Relaxed structures from a DFT study of an adlayer of NH on Al/Sc-terminated Al3Sc(111)

They can include metastable forms and reference structures, such as a clean host or a free molecule. Learned potentials proposed many of the starting structures, and made any amorphous part.

A slab (Al48H10N10Sc16), relaxed in rev-vdW-DF2 with the first 32 atoms held:
84
Lattice="11.5808 0 0 -5.7904 10.0292 0 0 0 22.5" pbc="T T F"
Sc 0 0 6
Al 2.895 0 6
Sc 5.79 0 6
Al 8.686 0 6
Al -1.448 2.507 6
Al 1.448 2.507 6
Al 4.343 2.507 6
Al 7.238 2.507 6
Sc -2.895 5.015 6
Al 0 5.015 6
Sc 2.895 5.015 6
Al 5.79 5.015 6
Al -4.343 7.522 6
Al -1.448 7.522 6
Al 1.448 7.522 6
Al 4.343 7.522 6
Al 1.448 0.836 8.364
Al 4.343 0.836 8.364
Al 7.238 0.836 8.364
Al 10.133 0.836 8.364
Sc 0 3.343 8.364
Al 2.895 3.343 8.364
Sc 5.79 3.343 8.364
Al 8.686 3.343 8.364
Al -1.448 5.85 8.364
Al 1.448 5.85 8.364
Al 4.343 5.85 8.364
Al 7.238 5.85 8.364
Sc -2.895 8.358 8.364
Al 0 8.358 8.364
Sc 2.895 8.358 8.364
Al 5.79 8.358 8.364
Al 5.761 1.672 10.733
Al 4.331 4.174 10.65
Sc 5.798 6.644 10.657
Al 2.887 6.7 10.71
Al -4.329 9.207 10.707
Al -1.464 9.243 10.737
Al 1.439 9.195 10.689
Al 4.342 9.169 10.727
Sc 8.717 1.633 10.756
Al -0.013 1.685 10.817
Sc 2.87 1.718 10.813
Al 7.21 4.137 10.812
Al -1.444 4.174 10.796
Al 1.412 4.213 10.763
Al -2.906 6.703 10.816
Sc 0.005 6.703 10.797
Al 4.393 7.498 12.888
Al 7.26 2.466 12.969
Sc 3 5.007 13.114
Al -4.373 7.579 13.145
Al -1.523 7.566 13.063
Sc 5.8 9.948 13.126
Al 1.39 2.422 13.174
Sc 8.633 5.043 13.237
Al 5.787 5.12 13.157
Al 1.55 7.469 13.202
Al 2.949 9.932 13.197
Sc 0.041 9.99 13.179
Al 4.38 2.419 13.254
Al -2.857 9.949 13.482
Al 9.961 2.386 13.584
Al 0.005 5.208 13.556
N -0.053 3.38 14.063
N 4.588 4.056 14.173
N 7.051 6.012 14.218
N 1.592 9.064 14.219
N 10.017 0.678 14.332
N 1.509 0.892 14.276
N 8.41 3.212 14.29
N 1.561 5.929 14.319
N -1.461 6.121 14.304
N 4.393 0.872 14.36
H 0.086 3.302 15.084
H 4.699 4.077 15.191
H 7.072 6.015 15.242
H 1.748 9.005 15.229
H 10.042 0.487 15.338
H 1.374 0.886 15.294
H 8.207 3.237 15.296
H 1.682 6.039 15.331
H -1.611 6.226 15.313
H 4.369 0.951 15.381

A slab (Al48H10N10Sc16), relaxed in rev-vdW-DF2 with the first 32 atoms held:
84
Lattice="11.5808 0 0 -5.7904 10.0292 0 0 0 22.5" pbc="T T F"
Sc 0 0 6
Al 2.895 0 6
Sc 5.79 0 6
Al 8.686 0 6
Al -1.448 2.507 6
Al 1.448 2.507 6
Al 4.343 2.507 6
Al 7.238 2.507 6
Sc -2.895 5.015 6
Al 0 5.015 6
Sc 2.895 5.015 6
Al 5.79 5.015 6
Al -4.343 7.522 6
Al -1.448 7.522 6
Al 1.448 7.522 6
Al 4.343 7.522 6
Al 1.448 0.836 8.364
Al 4.343 0.836 8.364
Al 7.238 0.836 8.364
Al 10.133 0.836 8.364
Sc 0 3.343 8.364
Al 2.895 3.343 8.364
Sc 5.79 3.343 8.364
Al 8.686 3.343 8.364
Al -1.448 5.85 8.364
Al 1.448 5.85 8.364
Al 4.343 5.85 8.364
Al 7.238 5.85 8.364
Sc -2.895 8.358 8.364
Al 0 8.358 8.364
Sc 2.895 8.358 8.364
Al 5.79 8.358 8.364
Al 5.763 1.689 10.715
Sc 8.678 1.676 10.715
Al -1.413 4.176 10.728
Al 1.44 4.157 10.695
Al 4.365 4.166 10.668
Al 7.209 4.194 10.715
Al 2.911 6.704 10.695
Al 1.468 9.166 10.727
Al -0.039 1.694 10.772
Sc 2.895 1.656 10.805
Al -2.869 6.69 10.77
Sc 0.061 6.651 10.839
Sc 5.804 6.694 10.805
Al -4.352 9.199 10.765
Al -1.438 9.168 10.77
Al 4.304 9.216 10.771
Al 7.184 2.539 12.874
Al 1.428 2.5 12.965
Al 4.339 7.542 12.965
Sc 5.8 0.074 13.138
Sc 2.913 5.005 13.091
Sc 8.627 4.969 13.139
Al -1.456 7.527 13.073
Al 8.703 0.088 13.211
Al 10.066 2.448 13.211
Sc -5.774 10.02 13.235
Al 4.373 2.466 13.251
Al 5.842 5.009 13.252
Al -4.295 7.505 13.364
Al -2.857 9.996 13.364
Al -0.067 5.076 13.64
Al 1.362 7.55 13.64
N 1.381 3.979 14.165
N 4.491 4.093 14.18
N 3.035 6.845 14.165
N 4.23 0.925 14.338
N 10.026 0.898 14.307
N -1.507 4.008 14.273
N 7.104 5.904 14.339
N 1.565 9.331 14.272
N -4.245 9.137 14.36
N -0.206 6.805 14.473
H 1.474 3.786 15.17
H 4.49 4.094 15.205
H 3.249 6.86 15.169
H 4.413 0.881 15.346
H 9.963 0.933 15.328
H -1.54 3.848 15.286
H 7.234 5.767 15.346
H 1.687 9.44 15.286
H -4.142 9.078 15.378
H -0.406 6.921 15.481

A slab (Al48H12N12Sc16), relaxed in rev-vdW-DF2 with the first 32 atoms held:
88
Lattice="11.5808 0 0 -5.7904 10.0292 0 0 0 22.5" pbc="T T F"
Sc 0 0 6
Al 2.895 0 6
Sc 5.79 0 6
Al 8.686 0 6
Al -1.448 2.507 6
Al 1.448 2.507 6
Al 4.343 2.507 6
Al 7.238 2.507 6
Sc -2.895 5.015 6
Al 0 5.015 6
Sc 2.895 5.015 6
Al 5.79 5.015 6
Al -4.343 7.522 6
Al -1.448 7.522 6
Al 1.448 7.522 6
Al 4.343 7.522 6
Al 1.448 0.836 8.364
Al 4.343 0.836 8.364
Al 7.238 0.836 8.364
Al 10.133 0.836 8.364
Sc 0 3.343 8.364
Al 2.895 3.343 8.364
Sc 5.79 3.343 8.364
Al 8.686 3.343 8.364
Al -1.448 5.85 8.364
Al 1.448 5.85 8.364
Al 4.343 5.85 8.364
Al 7.238 5.85 8.364
Sc -2.895 8.358 8.364
Al 0 8.358 8.364
Sc 2.895 8.358 8.364
Al 5.79 8.358 8.364
Al 0 1.7 10.622
Sc 2.89 1.679 10.744
Sc 8.682 1.679 10.742
Al 1.406 4.147 10.668
Al -1.423 4.151 10.656
Al 4.372 4.211 10.684
Al 7.195 4.204 10.694
Al -2.923 6.702 10.697
Al 2.911 6.7 10.693
Al -4.339 9.176 10.717
Al 4.317 9.17 10.729
Sc -0.009 6.649 10.809
Al 5.784 1.723 10.867
Al -1.496 9.176 10.901
Al 1.474 9.178 10.888
Sc 5.784 6.715 11.104
Al -1.389 2.501 12.926
Al 1.381 2.502 12.928
Sc -0.006 0.035 13.054
Al -0.004 4.925 13.079
Sc 8.658 5.05 13.084
Sc 2.917 5.054 13.083
Al 8.702 0.166 13.246
Al 4.319 2.497 13.177
Al 7.258 2.499 13.169
Al -1.364 7.512 13.204
Al 1.361 7.526 13.203
Sc 5.79 0.032 13.259
Al 2.868 0.176 13.25
Al 4.388 7.574 13.838
Al 7.185 7.566 13.833
Al 5.787 5.116 13.863
N -1.385 4.024 14.045
N 1.38 4.029 14.044
N 4.191 0.982 14.31
N 7.385 0.988 14.303
N 4.329 4.026 14.255
N 7.243 4.024 14.254
N -2.736 6.813 14.258
N 2.729 6.816 14.256
N -0.007 8.208 14.314
N -4.228 9.375 14.306
N 4.22 9.382 14.315
N 5.786 6.744 14.868
H -1.264 3.91 15.056
H 1.266 3.918 15.057
H 4.077 3.863 15.237
H 7.492 3.856 15.235
H 4.217 1.01 15.333
H 7.357 1.02 15.326
H -2.513 6.726 15.257
H 2.503 6.727 15.255
H -0.011 8.241 15.337
H -4.215 9.609 15.306
H 4.202 9.619 15.313
H 5.786 6.776 15.901

A slab (Al48H12N12Sc16), relaxed in rev-vdW-DF2 with the first 32 atoms held:
88
Lattice="11.5808 0 0 -5.7904 10.0292 0 0 0 22.5" pbc="T T F"
Sc 0 0 6
Al 2.895 0 6
Sc 5.79 0 6
Al 8.686 0 6
Al -1.448 2.507 6
Al 1.448 2.507 6
Al 4.343 2.507 6
Al 7.238 2.507 6
Sc -2.895 5.015 6
Al 0 5.015 6
Sc 2.895 5.015 6
Al 5.79 5.015 6
Al -4.343 7.522 6
Al -1.448 7.522 6
Al 1.448 7.522 6
Al 4.343 7.522 6
Al 1.448 0.836 8.364
Al 4.343 0.836 8.364
Al 7.238 0.836 8.364
Al 10.133 0.836 8.364
Sc 0 3.343 8.364
Al 2.895 3.343 8.364
Sc 5.79 3.343 8.364
Al 8.686 3.343 8.364
Al -1.448 5.85 8.364
Al 1.448 5.85 8.364
Al 4.343 5.85 8.364
Al 7.238 5.85 8.364
Sc -2.895 8.358 8.364
Al 0 8.358 8.364
Sc 2.895 8.358 8.364
Al 5.79 8.358 8.364
Al 5.783 1.682 10.677
Sc 8.679 1.727 10.72
Al 4.319 4.169 10.676
Al 2.887 6.696 10.677
Sc 5.784 6.741 10.72
Al 1.424 9.184 10.676
Sc 2.911 1.649 10.835
Al -0.001 1.708 10.757
Al 1.463 4.133 10.758
Al -1.464 4.187 10.773
Al 7.184 4.2 10.767
Al -2.896 6.723 10.756
Sc 0.016 6.664 10.835
Al -1.432 9.148 10.758
Al -4.359 9.202 10.773
Al 4.289 9.214 10.767
Al 8.626 0.031 12.93
Al 5.731 5.046 12.929
Sc 5.829 0.069 13.124
Al 7.213 2.5 13.116
Al -0.054 4.948 13.109
Sc 2.934 5.083 13.123
Al 4.318 7.514 13.117
Al -2.949 9.962 13.11
Al 4.354 2.635 13.234
Sc 8.617 5.009 13.187
Al 1.459 7.65 13.234
Sc 5.722 10.024 13.188
Al 1.619 2.447 13.533
Al 9.949 2.398 13.494
Al 7.054 7.412 13.494
Al -1.275 7.461 13.533
N -0.013 3.247 14.017
N -2.907 8.261 14.017
N 9.845 0.678 14.239
N 5.772 1.866 14.205
N 6.95 5.691 14.239
N 2.878 6.88 14.206
N 1.598 0.74 14.27
N 8.488 3.237 14.269
N -1.297 5.754 14.27
N 5.594 8.251 14.27
N 3.008 3.4 14.361
N 0.113 8.414 14.361
H -0.036 3.409 15.037
H -2.93 8.422 15.037
H 9.77 0.507 15.247
H 5.87 1.994 15.217
H 6.874 5.519 15.246
H 2.974 7.007 15.217
H 1.546 0.569 15.28
H 8.337 3.331 15.278
H -1.345 5.585 15.282
H 5.444 8.34 15.279
H 3.138 3.447 15.376
H 0.243 8.461 15.377

A slab (Al48H12N12Sc16), relaxed in rev-vdW-DF2 with the first 32 atoms held:
88
Lattice="11.5808 0 0 -5.7904 10.0292 0 0 0 22.5" pbc="T T F"
Sc 0 0 6
Al 2.895 0 6
Sc 5.79 0 6
Al 8.686 0 6
Al -1.448 2.507 6
Al 1.448 2.507 6
Al 4.343 2.507 6
Al 7.238 2.507 6
Sc -2.895 5.015 6
Al 0 5.015 6
Sc 2.895 5.015 6
Al 5.79 5.015 6
Al -4.343 7.522 6
Al -1.448 7.522 6
Al 1.448 7.522 6
Al 4.343 7.522 6
Al 1.448 0.836 8.364
Al 4.343 0.836 8.364
Al 7.238 0.836 8.364
Al 10.133 0.836 8.364
Sc 0 3.343 8.364
Al 2.895 3.343 8.364
Sc 5.79 3.343 8.364
Al 8.686 3.343 8.364
Al -1.448 5.85 8.364
Al 1.448 5.85 8.364
Al 4.343 5.85 8.364
Al 7.238 5.85 8.364
Sc -2.895 8.358 8.364
Al 0 8.358 8.364
Sc 2.895 8.358 8.364
Al 5.79 8.358 8.364
Al -1.423 4.149 10.647
Al -0.003 1.721 10.676
Al 1.401 4.139 10.663
Al 4.355 4.2 10.688
Al 7.204 4.194 10.702
Sc -0.01 6.637 10.742
Al -2.908 6.73 10.714
Al 2.895 6.73 10.713
Al -4.345 9.17 10.69
Al 4.324 9.166 10.704
Sc 2.88 1.674 10.802
Sc 8.688 1.677 10.802
Al -1.477 9.188 10.821
Al 1.453 9.192 10.806
Al 5.783 1.761 10.895
Sc 5.781 6.695 11.165
Al -1.425 2.511 13.042
Al 1.42 2.512 13.046
Al 0.001 4.997 13.047
Sc 2.956 5.087 13.066
Sc 8.623 5.084 13.065
Sc 5.783 9.909 13.088
Sc 5.789 0.015 13.187
Al 4.24 2.435 13.235
Al 7.334 2.44 13.232
Al -1.349 7.565 13.158
Al 1.352 7.571 13.154
Al 2.969 0.002 13.257
Al 2.811 10.023 13.261
Al 5.789 5.074 13.895
N -0.003 1.715 14.009
N -1.392 4.146 14
N 1.392 4.147 14.004
Al 4.346 7.48 14.011
Al 7.227 7.475 14.004
N 4.215 0.918 14.344
N 7.364 0.929 14.342
N 4.326 3.992 14.268
N 7.252 3.994 14.269
N -2.647 6.781 14.31
N 2.643 6.779 14.313
N -4.184 9.294 14.313
N 4.176 9.298 14.325
H -0.006 1.848 15.027
H -1.268 4.082 15.016
H 1.279 4.09 15.022
N 5.787 6.668 14.999
H 4.07 3.856 15.253
H 7.507 3.856 15.254
H -2.345 6.599 15.274
H 2.336 6.6 15.276
H -4.203 9.639 15.28
H 4.192 9.644 15.291
H 4.299 0.868 15.363
H 7.268 0.877 15.36
H 5.788 6.628 16.031

A slab (Al48H14N14Sc16), relaxed in rev-vdW-DF2 with the first 32 atoms held:
92
Lattice="11.5808 0 0 -5.7904 10.0292 0 0 0 22.5" pbc="T T F"
Sc 0 0 6
Al 2.895 0 6
Sc 5.79 0 6
Al 8.686 0 6
Al -1.448 2.507 6
Al 1.448 2.507 6
Al 4.343 2.507 6
Al 7.238 2.507 6
Sc -2.895 5.015 6
Al 0 5.015 6
Sc 2.895 5.015 6
Al 5.79 5.015 6
Al -4.343 7.522 6
Al -1.448 7.522 6
Al 1.448 7.522 6
Al 4.343 7.522 6
Al 1.448 0.836 8.364
Al 4.343 0.836 8.364
Al 7.238 0.836 8.364
Al 10.133 0.836 8.364
Sc 0 3.343 8.364
Al 2.895 3.343 8.364
Sc 5.79 3.343 8.364
Al 8.686 3.343 8.364
Al -1.448 5.85 8.364
Al 1.448 5.85 8.364
Al 4.343 5.85 8.364
Al 7.238 5.85 8.364
Sc -2.895 8.358 8.364
Al 0 8.358 8.364
Sc 2.895 8.358 8.364
Al 5.79 8.358 8.364
Al -0.005 1.696 10.628
Al 5.785 1.717 10.723
Al -1.414 4.175 10.743
Al 2.889 6.708 10.746
Al -4.353 9.165 10.685
Al -1.466 9.194 10.747
Al 1.45 9.202 10.734
Al 4.336 9.158 10.697
Sc 2.879 1.668 10.773
Sc 8.689 1.669 10.778
Al 1.399 4.173 10.752
Al 4.355 4.168 10.751
Al 7.206 4.162 10.77
Al -2.896 6.71 10.756
Sc -0.003 6.749 10.761
Sc 5.786 6.683 10.852
Sc -0.004 0.085 12.993
Al 2.93 0.015 13.052
Sc 5.789 0.012 13.124
Al 8.643 0.017 13.054
Al 1.456 2.491 13.118
Al 10.116 2.49 13.126
Sc -2.876 4.992 13.143
Sc 2.867 4.992 13.139
Al -0.004 5.161 13.119
Al -1.382 7.475 13.412
Al 1.365 7.468 13.426
Al 4.215 2.456 13.488
Al 7.359 2.457 13.489
Al 5.787 5.071 13.46
Al 4.453 7.512 13.46
Al 7.112 7.509 13.474
N -2.927 8.394 13.959
N 2.91 8.392 13.957
N -0.001 1.895 14.129
N 5.786 3.293 14.079
N 4.195 0.772 14.216
N 7.379 0.773 14.222
N -1.385 5.792 14.247
N 2.721 3.241 14.256
N 8.854 3.243 14.262
N 1.375 5.785 14.253
N 4.335 5.857 14.307
N 7.236 5.854 14.316
N -0.009 8.357 14.296
N 5.781 8.546 14.33
H 2.878 8.548 14.974
H -2.889 8.551 14.976
H 5.785 3.303 15.112
H 4.237 0.583 15.222
H 7.34 0.585 15.228
H 0.002 1.935 15.152
H 2.585 3.364 15.264
H 8.989 3.37 15.269
H -1.294 5.712 15.264
H 1.301 5.69 15.271
H 4.205 5.795 15.324
H 7.367 5.785 15.332
H -0.013 8.457 15.317
H 5.775 8.615 15.354

A slab (Al48H14N14Sc16), relaxed in rev-vdW-DF2 with the first 32 atoms held:
92
Lattice="11.5808 0 0 -5.7904 10.0292 0 0 0 22.5" pbc="T T F"
Sc 0 0 6
Al 2.895 0 6
Sc 5.79 0 6
Al 8.686 0 6
Al -1.448 2.507 6
Al 1.448 2.507 6
Al 4.343 2.507 6
Al 7.238 2.507 6
Sc -2.895 5.015 6
Al 0 5.015 6
Sc 2.895 5.015 6
Al 5.79 5.015 6
Al -4.343 7.522 6
Al -1.448 7.522 6
Al 1.448 7.522 6
Al 4.343 7.522 6
Al 1.448 0.836 8.364
Al 4.343 0.836 8.364
Al 7.238 0.836 8.364
Al 10.133 0.836 8.364
Sc 0 3.343 8.364
Al 2.895 3.343 8.364
Sc 5.79 3.343 8.364
Al 8.686 3.343 8.364
Al -1.448 5.85 8.364
Al 1.448 5.85 8.364
Al 4.343 5.85 8.364
Al 7.238 5.85 8.364
Sc -2.895 8.358 8.364
Al 0 8.358 8.364
Sc 2.895 8.358 8.364
Al 5.79 8.358 8.364
Al 2.891 6.72 10.596
Al -0.013 1.701 10.741
Al 5.793 1.7 10.744
Al -1.446 4.176 10.723
Al 1.443 4.153 10.736
Al 4.328 4.159 10.725
Al 7.221 4.167 10.743
Al -2.901 6.729 10.748
Sc -0.01 6.675 10.729
Sc 5.789 6.673 10.728
Al -4.321 9.188 10.724
Al -1.487 9.184 10.737
Al 1.464 9.186 10.743
Al 4.31 9.186 10.754
Sc 2.89 1.674 10.854
Sc 8.681 1.674 10.867
Sc 2.891 5.242 12.985
Al 1.27 7.502 13.048
Al 4.509 7.506 13.042
Sc 0.022 0.038 13.116
Sc 5.755 0.039 13.119
Sc 8.686 4.941 13.127
Al -0.02 5.072 13.095
Al 5.805 5.068 13.092
Al 1.561 2.596 13.443
Al -1.423 7.495 13.412
Al 7.205 7.495 13.416
Al 2.889 0.154 13.501
Al 7.313 2.421 13.52
Al 10.037 2.409 13.546
Al 4.208 2.592 13.457
Al 2.893 9.861 13.474
N 2.89 7.865 13.927
N -0.013 3.405 13.979
N 5.78 3.406 13.982
N -2.9 8.403 14.082
N -1.354 5.826 14.185
N 7.138 5.823 14.179
N 0.055 8.298 14.187
N 5.726 8.297 14.186
N 7.273 0.725 14.317
N 10.091 0.714 14.336
N 4.339 0.948 14.331
N 1.438 0.951 14.322
N 2.884 3.671 14.314
N 8.673 3.319 14.412
H 2.89 7.753 14.95
H -0.004 3.573 14.996
H 5.778 3.571 14.999
H -2.898 8.377 15.114
H -1.386 5.69 15.201
H 7.173 5.683 15.194
H 0.172 8.391 15.2
H 5.606 8.39 15.198
H 7.177 0.671 15.339
H 1.28 0.897 15.335
H 4.5 0.884 15.343
H 2.879 3.678 15.341
H 10.206 0.64 15.354
H 8.663 3.45 15.43

A slab (Al48H14N14Sc16), relaxed in rev-vdW-DF2 with the first 32 atoms held:
92
Lattice="11.5808 0 0 -5.7904 10.0292 0 0 0 22.5" pbc="T T F"
Sc 0 0 6
Al 2.895 0 6
Sc 5.79 0 6
Al 8.686 0 6
Al -1.448 2.507 6
Al 1.448 2.507 6
Al 4.343 2.507 6
Al 7.238 2.507 6
Sc -2.895 5.015 6
Al 0 5.015 6
Sc 2.895 5.015 6
Al 5.79 5.015 6
Al -4.343 7.522 6
Al -1.448 7.522 6
Al 1.448 7.522 6
Al 4.343 7.522 6
Al 1.448 0.836 8.364
Al 4.343 0.836 8.364
Al 7.238 0.836 8.364
Al 10.133 0.836 8.364
Sc 0 3.343 8.364
Al 2.895 3.343 8.364
Sc 5.79 3.343 8.364
Al 8.686 3.343 8.364
Al -1.448 5.85 8.364
Al 1.448 5.85 8.364
Al 4.343 5.85 8.364
Al 7.238 5.85 8.364
Sc -2.895 8.358 8.364
Al 0 8.358 8.364
Sc 2.895 8.358 8.364
Al 5.79 8.358 8.364
Al -0.006 1.717 10.741
Al 5.802 1.703 10.672
Al -1.445 4.15 10.673
Al 1.417 4.164 10.743
Al 4.336 4.179 10.727
Al -2.926 6.727 10.681
Al 2.898 6.71 10.734
Al -4.327 9.188 10.732
Al -1.469 9.165 10.683
Al 1.475 9.178 10.747
Al 4.33 9.187 10.749
Sc 2.908 1.663 10.759
Sc 8.677 1.672 10.843
Al 7.188 4.162 10.758
Sc -0.02 6.676 10.761
Sc 5.784 6.689 10.856
Sc 5.771 0.054 12.986
Sc -2.888 5.041 12.986
Sc 11.572 0.014 13.128
Al 4.279 2.511 13.126
Al -0.003 5.105 13.15
Sc 2.901 5.061 13.136
Al -1.396 7.527 13.132
Al 2.903 0.076 13.162
Al 1.482 2.514 13.417
Al 10.045 2.495 13.439
Al 1.337 7.54 13.422
Al 8.633 0.109 13.467
Al 7.333 2.5 13.473
Al 5.837 5.104 13.513
Al 4.427 7.491 13.454
Al 7.19 7.501 13.479
N 5.748 3.296 13.998
N -0.035 3.428 14.004
N -2.833 8.394 13.963
N 2.88 8.364 14.027
N 1.556 0.838 14.202
N 2.962 3.292 14.192
N 1.319 5.867 14.218
N -0.12 8.39 14.19
N 7.137 0.85 14.32
N 10.113 0.861 14.306
N 8.712 3.448 14.299
N 4.357 5.859 14.349
N 7.35 5.864 14.328
N 5.803 8.383 14.324
H 5.615 3.203 15.015
H -0.036 3.543 15.027
H -2.71 8.443 14.983
H 2.883 8.341 15.059
H 1.489 0.705 15.216
H 3.065 3.39 15.207
H 1.37 5.747 15.235
H -0.187 8.501 15.207
H 7.041 0.762 15.338
H 10.226 0.805 15.324
H 8.696 3.601 15.313
H 7.491 5.766 15.34
H 5.788 8.5 15.343
H 4.255 5.83 15.371

A slab (Al48H14N14Sc16), relaxed in rev-vdW-DF2 with the first 32 atoms held:
92
Lattice="11.5808 0 0 -5.7904 10.0292 0 0 0 22.5" pbc="T T F"
Sc 0 0 6
Al 2.895 0 6
Sc 5.79 0 6
Al 8.686 0 6
Al -1.448 2.507 6
Al 1.448 2.507 6
Al 4.343 2.507 6
Al 7.238 2.507 6
Sc -2.895 5.015 6
Al 0 5.015 6
Sc 2.895 5.015 6
Al 5.79 5.015 6
Al -4.343 7.522 6
Al -1.448 7.522 6
Al 1.448 7.522 6
Al 4.343 7.522 6
Al 1.448 0.836 8.364
Al 4.343 0.836 8.364
Al 7.238 0.836 8.364
Al 10.133 0.836 8.364
Sc 0 3.343 8.364
Al 2.895 3.343 8.364
Sc 5.79 3.343 8.364
Al 8.686 3.343 8.364
Al -1.448 5.85 8.364
Al 1.448 5.85 8.364
Al 4.343 5.85 8.364
Al 7.238 5.85 8.364
Sc -2.895 8.358 8.364
Al 0 8.358 8.364
Sc 2.895 8.358 8.364
Al 5.79 8.358 8.364
Al 0.006 1.712 10.746
Al 5.778 1.703 10.74
Al 7.206 4.141 10.675
Al -1.42 4.176 10.727
Al 4.36 4.168 10.738
Al -2.882 6.717 10.677
Sc 5.78 6.692 10.73
Al -4.324 9.199 10.663
Al -1.504 9.166 10.745
Al 1.456 9.182 10.733
Al 4.291 9.198 10.678
Sc 8.684 1.678 10.802
Al 1.456 4.189 10.777
Sc -0.006 6.691 10.835
Al 2.884 6.721 10.757
Sc 2.891 1.668 10.856
Sc -0.002 0.002 12.976
Sc 8.678 5.002 12.968
Al 7.162 7.469 12.976
Sc -0.049 10.015 13.095
Sc 2.942 5.043 13.196
Al 5.845 5.102 13.191
Al 4.431 7.533 13.179
Al 8.678 0.07 13.385
Al 7.291 2.475 13.388
Al 10.04 2.458 13.437
Al 1.363 7.49 13.44
Al 2.838 0.021 13.541
Al 1.505 2.431 13.471
Al 4.266 2.456 13.467
Al -0.044 5.114 13.461
Al -1.484 7.474 13.493
N -0.017 3.344 14.018
N 5.796 3.408 13.988
N 2.944 8.34 13.984
N -3.109 8.248 14.076
N 7.218 0.829 14.234
N 4.551 5.98 14.205
N 1.357 0.77 14.332
N 4.312 0.807 14.333
N 10.151 0.777 14.251
N 2.888 3.341 14.337
N 8.641 3.392 14.261
N -1.56 5.824 14.306
N 1.434 5.859 14.32
N -0.056 8.344 14.291
H 5.817 3.502 15.014
H 3.031 8.308 15.01
H -0.021 3.348 15.05
H -3.27 8.14 15.086
H 4.425 5.91 15.219
H 1.174 0.726 15.341
H 4.476 0.737 15.344
H 10.268 0.717 15.268
H 7.126 0.777 15.254
H 8.647 3.525 15.279
H -1.69 5.703 15.316
H 1.489 5.819 15.344
H -0.047 8.495 15.306
H 2.874 3.409 15.361

A slab (Al48H16N16Sc16), relaxed in rev-vdW-DF2 with the first 32 atoms held:
96
Lattice="11.5808 0 0 -5.7904 10.0292 0 0 0 22.5" pbc="T T F"
Sc 0 0 6
Al 2.895 0 6
Sc 5.79 0 6
Al 8.686 0 6
Al -1.448 2.507 6
Al 1.448 2.507 6
Al 4.343 2.507 6
Al 7.238 2.507 6
Sc -2.895 5.015 6
Al 0 5.015 6
Sc 2.895 5.015 6
Al 5.79 5.015 6
Al -4.343 7.522 6
Al -1.448 7.522 6
Al 1.448 7.522 6
Al 4.343 7.522 6
Al 1.448 0.836 8.364
Al 4.343 0.836 8.364
Al 7.238 0.836 8.364
Al 10.133 0.836 8.364
Sc 0 3.343 8.364
Al 2.895 3.343 8.364
Sc 5.79 3.343 8.364
Al 8.686 3.343 8.364
Al -1.448 5.85 8.364
Al 1.448 5.85 8.364
Al 4.343 5.85 8.364
Al 7.238 5.85 8.364
Sc -2.895 8.358 8.364
Al 0 8.358 8.364
Sc 2.895 8.358 8.364
Al 5.79 8.358 8.364
Al -0.005 1.7 10.726
Al 5.786 1.7 10.726
Al -1.436 4.172 10.714
Al 1.421 4.169 10.725
Al 4.355 4.172 10.713
Al 7.212 4.169 10.726
Al -2.9 6.714 10.726
Al 2.891 6.714 10.725
Al -4.331 9.187 10.714
Al -1.474 9.183 10.726
Al 1.459 9.187 10.713
Al 4.316 9.184 10.725
Sc 2.892 1.673 10.796
Sc 8.682 1.673 10.797
Sc -0.003 6.688 10.796
Sc 5.787 6.688 10.797
Sc 5.786 0.003 13.11
Sc 11.576 0.002 13.109
Sc 2.891 5.017 13.107
Sc 8.681 5.017 13.11
Al 2.891 0.09 13.384
Al 8.682 0.09 13.382
Al 1.516 2.467 13.376
Al 4.262 2.466 13.381
Al 7.307 2.467 13.375
Al 10.053 2.466 13.384
Al -0.004 5.105 13.383
Al 5.787 5.105 13.382
Al -1.379 7.482 13.377
Al 1.367 7.48 13.381
Al 4.412 7.482 13.375
Al 7.158 7.48 13.386
N 5.785 3.346 13.948
N 2.889 8.361 13.947
N -0.005 3.346 13.951
N -2.9 8.361 13.952
N 1.445 0.842 14.256
N 4.336 0.841 14.258
N 7.236 0.842 14.256
N 10.126 0.839 14.258
N 2.889 3.342 14.254
N 8.679 3.342 14.256
N -1.449 5.856 14.256
N 1.441 5.855 14.256
N 4.34 5.856 14.255
N 7.231 5.854 14.259
N -0.005 8.356 14.255
N 5.783 8.357 14.256
H -0.003 3.347 14.983
H 5.785 3.345 14.98
H -2.898 8.361 14.985
H 2.889 8.36 14.98
H 1.365 0.799 15.277
H 4.419 0.794 15.279
H 7.158 0.799 15.277
H 10.21 0.79 15.279
H 2.888 3.434 15.275
H 8.676 3.433 15.277
H -1.528 5.812 15.277
H 1.526 5.807 15.277
H 4.26 5.812 15.276
H 7.314 5.804 15.28
H -0.006 8.445 15.277
H 5.78 8.448 15.278
